Relaxed point defects in Ti3N4 (C2/c)

Each is one defect in a periodic cell, named by the atoms that it adds and removes. Nearby atoms may have rearranged, and its site needn't be the most stable one. Unless it was free, the lattice is the bulk crystal's, which may come from another functional.

One interstitial He atom (HeN8Ti6), relaxed in r2SCAN with the lattice free:
15
Lattice="2.9473 -0.0015 -4.2512 0.0752 0.0015 8.5555 -0.036 -5.9239 -4.2788" pbc="T T T"
N 2.209 -5.067 -5.112
N 0.673 -3.608 -3.184
Ti 2.164 -5.24 -3.126
Ti 2.162 -2.031 -3.044
N 2.011 -5.065 -1.178
Ti 0.635 -3.621 -0.994
N 2.211 -2.3 -1.029
He 0.631 -0.699 -1.004
N 0.578 -3.573 1.086
Ti 2.156 -2.276 1.16
N 0.75 -0.81 1.296
N 2.083 -2.326 3.235
Ti 0.72 -0.63 3.279
Ti 0.712 -3.845 3.358
N 0.587 -0.807 5.227
